Relaxed structures: Pm-3m SrMg(110) on P-62m TaN(10-10)

5 cells of SrMg(110) on 8 of TaN(10-10), with [1-10] along [0001]; the film is strained by −0.6% and −1.7% in the plane and +0.1% along its normal. The learned potential PET-MAD placed the film on the substrate, for up to three pairs of terminations. DFT then relaxed up to 6 Å on each side of the interface, with the rest of the substrate held and the rest of the film rigid, and the same atoms of each slab alone.

The interface (20 Mg, 72 N, 20 Sr and 72 Ta atoms), relaxed in r2SCAN+rVV10:
184
Lattice="5.81 0 0 0 20.7709 0 0 0 38.4" pbc="T T F"
Ta 1.453 0.236 7.595
Ta 4.358 0.236 7.595
N 0.005 1.69 7.57
N 2.91 1.69 7.57
Ta 1.453 5.429 7.595
Ta 4.358 5.429 7.595
N 0.005 6.883 7.57
N 2.91 6.883 7.57
Ta 1.453 10.622 7.595
Ta 4.358 10.622 7.595
N 0.005 12.076 7.57
N 2.91 12.076 7.57
Ta 1.453 15.814 7.595
Ta 4.358 15.814 7.595
N 0.005 17.269 7.57
N 2.91 17.269 7.57
N 0.002 4.234 8.522
N 2.907 4.234 8.522
N 0.002 9.427 8.522
N 2.907 9.427 8.522
N 0.002 14.62 8.522
N 2.907 14.62 8.522
N 0.002 19.812 8.522
N 2.907 19.812 8.522
Ta 1.455 2.652 8.86
Ta 4.36 2.652 8.86
Ta 1.455 7.845 8.86
Ta 4.36 7.845 8.86
Ta 1.455 13.037 8.86
Ta 4.36 13.037 8.86
Ta 1.455 18.23 8.86
Ta 4.36 18.23 8.86
Ta 0.001 0 10.388
Ta 2.906 0 10.388
N 0.002 2.042 10.354
N 2.907 2.042 10.354
Ta 0.001 5.192 10.388
Ta 2.906 5.192 10.388
N 0.002 7.235 10.354
N 2.907 7.235 10.354
Ta 0.001 10.385 10.388
Ta 2.906 10.385 10.388
N 0.002 12.428 10.354
N 2.907 12.428 10.354
Ta 0.001 15.578 10.388
Ta 2.906 15.578 10.388
N 0.002 17.62 10.354
N 2.907 17.62 10.354
Ta 1.453 2.595 11.867
Ta 4.358 2.595 11.867
Ta 1.453 7.788 11.867
Ta 4.358 7.788 11.867
Ta 1.453 12.98 11.867
Ta 4.358 12.98 11.867
Ta 1.453 18.173 11.867
Ta 4.358 18.173 11.867
N 0 4.173 12.145
N 2.905 4.173 12.145
N 0 9.366 12.145
N 2.905 9.366 12.145
N 0 14.558 12.145
N 2.905 14.558 12.145
N 0 19.751 12.145
N 2.905 19.751 12.145
N 0 1.577 13.109
N 2.905 1.577 13.109
N 0 6.769 13.109
N 2.905 6.769 13.109
N 0 11.962 13.109
N 2.905 11.962 13.109
N 0 17.155 13.109
N 2.905 17.155 13.109
Ta 1.452 0 13.377
Ta 4.357 0 13.377
Ta 1.452 5.193 13.377
Ta 4.357 5.193 13.377
Ta 1.452 10.386 13.377
Ta 4.357 10.386 13.377
Ta 1.452 15.578 13.377
Ta 4.357 15.578 13.377
Ta 0 2.592 14.878
Ta 2.905 2.592 14.878
N 0.001 4.629 14.867
N 2.904 4.629 14.867
Ta 0.001 7.792 14.864
Ta 2.904 7.792 14.864
N 0.002 9.828 14.864
N 2.903 9.828 14.864
Ta 0.001 12.988 14.864
Ta 2.904 12.988 14.864
N 0.001 15.026 14.87
N 2.905 15.026 14.87
Ta 2.906 18.175 14.879
Ta 5.808 18.175 14.879
N 0 20.214 14.878
N 2.905 20.214 14.878
Ta 1.452 0.004 16.386
Ta 4.357 0.003 16.388
Ta 1.452 5.198 16.366
Ta 4.357 5.197 16.364
Ta 1.452 10.393 16.361
Ta 4.357 10.39 16.356
Ta 1.452 15.58 16.371
Ta 4.357 15.579 16.374
N 2.907 1.579 16.645
N 5.808 1.579 16.645
N 0.003 6.771 16.608
N 2.902 6.771 16.608
N 0.005 11.96 16.605
N 2.9 11.96 16.605
N 2.914 17.156 16.641
N 5.801 17.156 16.641
N 0.001 4.191 17.61
N 2.904 4.191 17.61
N 0.006 9.381 17.598
N 2.899 9.381 17.598
N 0.003 14.548 17.596
N 2.901 14.548 17.596
N 2.913 19.752 17.623
N 5.801 19.753 17.623
Ta 1.452 2.607 17.889
Ta 4.357 2.604 17.929
Ta 1.452 7.78 17.897
Ta 4.357 7.786 17.87
Ta 4.357 12.946 17.875
Ta 1.452 12.952 17.916
Ta 1.452 18.166 17.893
Ta 4.357 18.157 17.945
Ta 2.909 0.093 19.33
Ta 5.805 0.093 19.331
Ta 0.03 5.321 19.312
Ta 2.875 5.321 19.312
N 2.915 7.267 19.304
N 5.8 7.266 19.304
Ta 0.02 10.455 19.319
Ta 2.885 10.454 19.319
N 2.923 12.395 19.304
N 5.792 12.396 19.304
Ta 0.03 15.626 19.308
Ta 2.875 15.626 19.307
N 2.906 2.083 19.376
N 5.809 2.083 19.376
N 0.011 17.597 19.379
N 2.893 17.597 19.379
Mg 1.451 18.478 20.78
Mg 1.452 2.309 20.898
Sr 4.357 7.897 21.345
Sr 4.357 12.935 21.353
Sr 4.357 3.242 21.474
Sr 4.356 17.148 21.771
Mg 1.453 14.861 21.901
Mg 1.453 5.505 22.009
Mg 1.452 10.206 22.046
Sr 4.347 20.587 22.436
Mg 4.347 10.28 24.052
Mg 4.346 5.76 24.264
Mg 4.346 14.521 24.547
Sr 1.442 20.54 24.814
Sr 1.443 3.788 24.88
Sr 1.444 8.018 24.87
Sr 1.443 12.355 24.89
Sr 1.443 16.534 24.88
Mg 4.346 1.943 25.044
Mg 4.346 18.444 25.086
Sr 4.348 3.955 27.805
Sr 4.348 8.11 27.805
Sr 4.348 12.264 27.805
Sr 4.348 16.418 27.805
Sr 4.348 20.572 27.805
Mg 1.451 1.88 27.934
Mg 1.451 6.034 27.934
Mg 1.451 10.188 27.934
Mg 1.451 14.342 27.934
Mg 1.451 18.496 27.934
Mg 4.343 1.881 30.587
Mg 4.343 6.035 30.587
Mg 4.343 10.189 30.587
Mg 4.343 14.344 30.587
Mg 4.343 18.498 30.587
Sr 1.44 3.959 30.849
Sr 1.44 8.114 30.849
Sr 1.44 12.268 30.849
Sr 1.44 16.422 30.849
Sr 1.44 20.576 30.849

The strained slab of Pm-3m SrMg(110) alone (20 Mg and 20 Sr atoms), relaxed in r2SCAN+rVV10:
40
Lattice="5.81 0 0 0 20.7709 0 0 0 22.4" pbc="T T F"
Sr 4.337 3.812 6.623
Sr 4.337 7.967 6.623
Sr 4.338 12.121 6.623
Sr 4.338 16.275 6.624
Sr 4.338 20.429 6.624
Mg 1.432 1.736 7.018
Mg 1.431 5.89 7.017
Mg 1.432 10.044 7.017
Mg 1.432 14.198 7.018
Mg 1.432 18.351 7.019
Mg 4.343 1.736 9.499
Mg 4.343 5.889 9.498
Mg 4.343 10.043 9.498
Mg 4.343 14.197 9.498
Mg 4.343 18.351 9.499
Sr 1.439 3.812 9.781
Sr 1.438 7.966 9.781
Sr 1.438 12.12 9.781
Sr 1.438 16.274 9.782
Sr 1.439 20.429 9.781
Sr 4.341 3.81 12.666
Sr 4.341 7.964 12.666
Sr 4.341 12.119 12.666
Sr 4.341 16.273 12.666
Sr 4.341 20.427 12.666
Mg 1.444 1.734 12.796
Mg 1.444 5.889 12.796
Mg 1.444 10.043 12.796
Mg 1.444 14.197 12.796
Mg 1.444 18.351 12.796
Mg 4.335 1.736 15.449
Mg 4.335 5.89 15.449
Mg 4.335 10.044 15.449
Mg 4.335 14.198 15.449
Mg 4.335 18.352 15.449
Sr 1.433 3.814 15.71
Sr 1.433 7.968 15.71
Sr 1.433 12.122 15.71
Sr 1.433 16.277 15.71
Sr 1.433 20.431 15.71

The interface (20 Mg, 72 N, 20 Sr and 72 Ta atoms), relaxed in r2SCAN+rVV10:
184
Lattice="5.81 0 0 0 20.7709 0 0 0 38.4" pbc="T T F"
N 0.005 4.114 7.452
N 2.91 4.114 7.452
N 0.005 9.307 7.452
N 2.91 9.307 7.452
N 0.005 14.5 7.452
N 2.91 14.5 7.452
N 0.005 19.693 7.452
N 2.91 19.693 7.452
Ta 1.457 2.806 7.833
Ta 4.362 2.806 7.833
Ta 1.457 7.998 7.833
Ta 4.362 7.998 7.833
Ta 1.457 13.191 7.833
Ta 4.362 13.191 7.833
Ta 1.457 18.384 7.833
Ta 4.362 18.384 7.833
Ta 0.001 0.018 9.108
Ta 2.906 0.018 9.108
Ta 0.001 5.21 9.108
Ta 2.906 5.21 9.108
Ta 0.001 10.403 9.108
Ta 2.906 10.403 9.108
Ta 0.001 15.596 9.108
Ta 2.906 15.596 9.108
N 0.004 2.041 9.197
N 2.909 2.041 9.197
N 0.004 7.234 9.197
N 2.909 7.234 9.197
N 0.004 12.427 9.197
N 2.909 12.427 9.197
N 0.004 17.62 9.197
N 2.909 17.62 9.197
Ta 1.454 2.6 10.7
Ta 4.359 2.6 10.7
Ta 1.454 7.793 10.7
Ta 4.359 7.793 10.7
Ta 1.454 12.986 10.7
Ta 4.359 12.986 10.7
Ta 1.454 18.179 10.7
Ta 4.359 18.179 10.7
N 0.001 4.196 10.903
N 2.906 4.196 10.903
N 0.001 9.389 10.903
N 2.906 9.389 10.903
N 0.001 14.582 10.903
N 2.906 14.582 10.903
N 0.001 19.775 10.903
N 2.906 19.775 10.903
N 0.001 1.585 11.929
N 2.906 1.585 11.929
N 0.001 6.778 11.929
N 2.906 6.778 11.929
N 0.001 11.97 11.929
N 2.906 11.97 11.929
N 0.001 17.163 11.929
N 2.906 17.163 11.929
Ta 1.453 0.003 12.17
Ta 4.358 0.003 12.17
Ta 1.453 5.196 12.17
Ta 4.358 5.196 12.17
Ta 1.453 10.388 12.17
Ta 4.358 10.388 12.17
Ta 1.453 15.581 12.17
Ta 4.358 15.581 12.17
Ta 0 2.596 13.683
Ta 2.905 2.596 13.683
N 0 4.636 13.683
N 2.905 4.636 13.683
Ta 0 7.789 13.683
Ta 2.905 7.789 13.683
N 0 9.829 13.683
N 2.905 9.829 13.683
Ta 0 12.982 13.683
Ta 2.905 12.982 13.683
N 0 15.021 13.683
N 2.905 15.021 13.683
Ta 0 18.175 13.683
Ta 2.905 18.175 13.683
N 0 20.214 13.683
N 2.905 20.214 13.683
Ta 1.45 5.186 15.188
Ta 4.358 5.185 15.189
Ta 1.452 10.38 15.194
Ta 4.358 10.379 15.192
Ta 1.454 15.579 15.196
Ta 4.359 15.58 15.193
Ta 1.454 20.766 15.192
Ta 4.358 20.768 15.189
N 0.001 1.566 15.422
N 2.904 1.564 15.417
N 2.904 6.756 15.425
N 5.807 6.757 15.426
N -0.001 11.956 15.428
N 2.907 11.957 15.427
N 0.002 17.155 15.43
N 2.907 17.155 15.43
N 2.902 4.184 16.432
N 2.905 9.379 16.447
N 0.002 4.195 16.47
N 5.808 9.376 16.451
N 2.914 14.593 16.46
N 5.806 14.592 16.459
N 0.001 19.786 16.466
N 2.911 19.787 16.469
Ta 1.451 2.584 16.641
Ta 4.356 2.587 16.637
Ta 1.454 12.985 16.643
Ta 1.449 7.769 16.652
Ta 4.354 7.763 16.654
Ta 4.359 12.981 16.657
Ta 1.457 18.181 16.655
Ta 4.362 18.181 16.654
N 2.9 1.988 18.068
N 5.807 2 18.096
N 2.918 7.194 18.111
N 5.781 7.162 18.127
N 2.919 12.411 18.113
N 5.801 12.411 18.114
N 2.925 17.61 18.113
N 5.805 17.61 18.112
Ta 2.907 5.159 18.245
Ta 0.001 5.134 18.327
Ta 0.001 10.379 18.253
Ta 2.905 10.379 18.25
Ta 0.012 15.574 18.286
Ta 2.907 15.573 18.288
Ta 0.009 20.742 18.308
Ta 2.907 20.743 18.322
Ta 1.449 2.648 19.514
Ta 4.334 2.592 19.53
Ta 1.439 7.818 19.507
Ta 1.457 13.035 19.484
Ta 1.464 18.237 19.509
Ta 4.359 7.926 19.568
Ta 4.362 13.03 19.599
Ta 4.367 18.198 19.586
N 2.923 3.979 19.882
N 0.029 9.229 19.924
N 2.864 9.205 19.906
N 0.001 14.422 20.007
N 2.918 14.422 20.008
N 0.031 4.006 20.069
N 0.019 19.591 20.1
N 2.914 19.586 20.126
Mg 4.394 0.065 20.952
Mg 4.38 15.713 20.994
Sr 1.521 10.278 21.647
Sr 1.51 0.399 21.702
Sr 2.146 5.319 21.684
Mg 5.322 3.42 22.127
Sr 1.48 14.313 22.193
Mg 5.178 7.196 22.312
Mg 4.418 11.96 22.315
Sr 1.631 17.933 22.468
Mg 1.532 3.346 24.708
Mg 1.567 7.557 24.673
Sr 4.46 1.266 24.848
Mg 1.589 11.793 24.907
Sr 4.496 9.639 25.131
Sr 4.501 17.948 25.055
Sr 4.521 5.428 25.218
Sr 4.485 13.893 25.175
Mg 1.569 20.047 25.192
Mg 1.589 15.912 25.288
Sr 1.614 1.347 28.024
Sr 1.614 5.501 28.024
Sr 1.614 9.655 28.024
Sr 1.614 13.809 28.024
Sr 1.614 17.964 28.024
Mg 4.526 3.425 28.154
Mg 4.526 7.579 28.154
Mg 4.526 11.733 28.154
Mg 4.526 15.888 28.154
Mg 4.526 20.042 28.154
Mg 1.608 3.426 30.807
Mg 1.608 7.581 30.807
Mg 1.608 11.735 30.807
Mg 1.608 15.889 30.807
Mg 1.608 20.043 30.807
Sr 4.516 1.351 31.069
Sr 4.516 5.505 31.069
Sr 4.516 9.659 31.069
Sr 4.516 13.813 31.069
Sr 4.516 17.967 31.069

The interface (20 Mg, 72 N, 20 Sr and 72 Ta atoms), relaxed in r2SCAN+rVV10:
184
Lattice="5.81 0 0 0 20.7709 0 0 0 38.4" pbc="T T F"
Ta 0.007 2.646 7.492
Ta 2.912 2.646 7.492
Ta 0.007 7.839 7.492
Ta 2.912 7.839 7.492
Ta 0.007 13.032 7.492
Ta 2.912 13.032 7.492
Ta 0.007 18.224 7.492
Ta 2.912 18.224 7.492
N 0.003 4.528 7.63
N 2.908 4.528 7.63
N 0.003 9.721 7.63
N 2.908 9.721 7.63
N 0.003 14.913 7.63
N 2.908 14.913 7.63
N 0.003 20.106 7.63
N 2.908 20.106 7.63
Ta 1.456 5.159 8.987
Ta 4.361 5.159 8.987
Ta 1.456 10.351 8.987
Ta 4.361 10.351 8.987
Ta 1.456 15.544 8.987
Ta 4.361 15.544 8.987
Ta 1.456 20.737 8.987
Ta 4.361 20.737 8.987
N 0.003 1.628 9.212
N 2.908 1.628 9.212
N 0.003 6.821 9.212
N 2.908 6.821 9.212
N 0.003 12.014 9.212
N 2.908 12.014 9.212
N 0.003 17.207 9.212
N 2.908 17.207 9.212
N 0.003 4.198 10.298
N 2.908 4.198 10.298
N 0.003 9.39 10.298
N 2.908 9.39 10.298
N 0.003 14.583 10.298
N 2.908 14.583 10.298
N 0.003 19.776 10.298
N 2.908 19.776 10.298
Ta 1.455 2.612 10.522
Ta 4.36 2.612 10.522
Ta 1.455 7.804 10.522
Ta 4.36 7.804 10.522
Ta 1.455 12.997 10.522
Ta 4.36 12.997 10.522
Ta 1.455 18.19 10.522
Ta 4.36 18.19 10.522
Ta 0.002 0.012 12.038
Ta 2.907 0.012 12.038
N 0.002 2.032 12.016
N 2.907 2.032 12.016
Ta 0.002 5.205 12.038
Ta 2.907 5.205 12.038
N 0.002 7.225 12.016
N 2.907 7.225 12.016
Ta 0.002 10.397 12.038
Ta 2.907 10.397 12.038
N 0.002 12.417 12.016
N 2.907 12.417 12.016
Ta 0.002 15.59 12.038
Ta 2.907 15.59 12.038
N 0.002 17.61 12.016
N 2.907 17.61 12.016
Ta 1.452 2.596 13.528
Ta 4.357 2.596 13.528
Ta 1.452 7.789 13.528
Ta 4.357 7.789 13.528
Ta 1.452 12.982 13.528
Ta 4.357 12.982 13.528
Ta 1.452 18.175 13.528
Ta 4.357 18.175 13.528
N 0 4.173 13.795
N 2.905 4.173 13.795
N 0 9.366 13.795
N 2.905 9.366 13.795
N 0 14.558 13.795
N 2.905 14.558 13.795
N 0 19.751 13.795
N 2.905 19.751 13.795
N 0 1.576 14.755
N 2.905 1.577 14.75
N 0 6.772 14.757
N 2.905 6.773 14.758
N 0 11.964 14.758
N 2.905 11.966 14.764
N 0 17.155 14.76
N 2.905 17.155 14.759
Ta 1.453 0 15.017
Ta 4.357 0 15.017
Ta 1.453 5.196 15.022
Ta 4.357 5.196 15.022
Ta 1.453 10.388 15.034
Ta 4.357 10.388 15.034
Ta 1.454 15.579 15.033
Ta 4.357 15.579 15.033
Ta 0 2.596 16.521
Ta 2.905 2.599 16.511
N 0 4.636 16.515
N 2.905 4.642 16.514
Ta 0 7.788 16.527
Ta 2.905 7.789 16.531
N 0 9.833 16.53
N 2.905 9.834 16.528
Ta 0 12.985 16.523
Ta 2.905 12.982 16.54
N 0 15.029 16.527
N 2.905 15.026 16.538
Ta 0 18.171 16.529
Ta 2.905 18.172 16.526
N 0 20.21 16.509
N 2.905 20.215 16.508
Ta 1.453 0.032 17.996
Ta 4.357 0.032 17.996
Ta 1.451 5.213 18.008
Ta 4.359 5.213 18.009
Ta 1.451 10.418 18.033
Ta 4.36 10.418 18.033
Ta 1.452 15.61 18.035
Ta 4.359 15.61 18.035
N 0 1.587 18.305
N 2.905 1.584 18.281
N 0 6.767 18.299
N 2.906 6.763 18.304
N 0.001 11.973 18.299
N 2.905 11.968 18.319
N 0 17.173 18.328
N 2.905 17.17 18.314
N 0 4.21 19.267
N 2.905 4.2 19.256
N 0.001 9.371 19.296
N 2.906 9.425 19.257
N 0.001 14.637 19.273
N 2.906 14.618 19.348
N 0 19.823 19.256
N 2.905 19.81 19.26
Ta 1.482 2.684 19.38
Ta 4.329 2.684 19.381
Ta 1.451 7.868 19.397
Ta 4.361 7.868 19.397
Ta 1.434 13.084 19.404
Ta 4.378 13.083 19.404
Ta 1.472 18.304 19.383
Ta 4.338 18.304 19.384
Mg 2.91 10.674 20.982
Sr 0.002 16.055 21.539
Sr 0.002 0.128 21.561
Sr 0.007 4.978 21.673
Mg 2.907 14.32 21.721
Mg 2.911 6.887 21.933
Mg 2.905 2.245 22.095
Mg 2.905 18.365 22.112
Sr 0.008 8.781 22.31
Sr 0.005 12.333 22.4
Mg 0.02 18.576 24.342
Mg 0.021 2.34 24.443
Mg 0.02 6.417 24.949
Sr 2.923 0.045 24.977
Sr 2.925 4.383 24.977
Sr 2.921 12.53 24.977
Mg 0.02 14.661 24.994
Sr 2.925 16.585 25.021
Sr 2.923 8.501 25.057
Mg 0.017 10.504 25.313
Sr 0.018 0.123 27.936
Sr 0.018 4.277 27.936
Sr 0.018 8.431 27.936
Sr 0.018 12.585 27.936
Sr 0.018 16.739 27.936
Mg 2.93 2.201 28.065
Mg 2.93 6.355 28.065
Mg 2.93 10.509 28.065
Mg 2.93 14.664 28.065
Mg 2.93 18.818 28.065
Mg 0.012 2.202 30.718
Mg 0.012 6.356 30.718
Mg 0.012 10.511 30.718
Mg 0.012 14.665 30.718
Mg 0.012 18.819 30.718
Sr 2.919 0.127 30.98
Sr 2.919 4.281 30.98
Sr 2.919 8.435 30.98
Sr 2.919 12.589 30.98
Sr 2.919 16.743 30.98
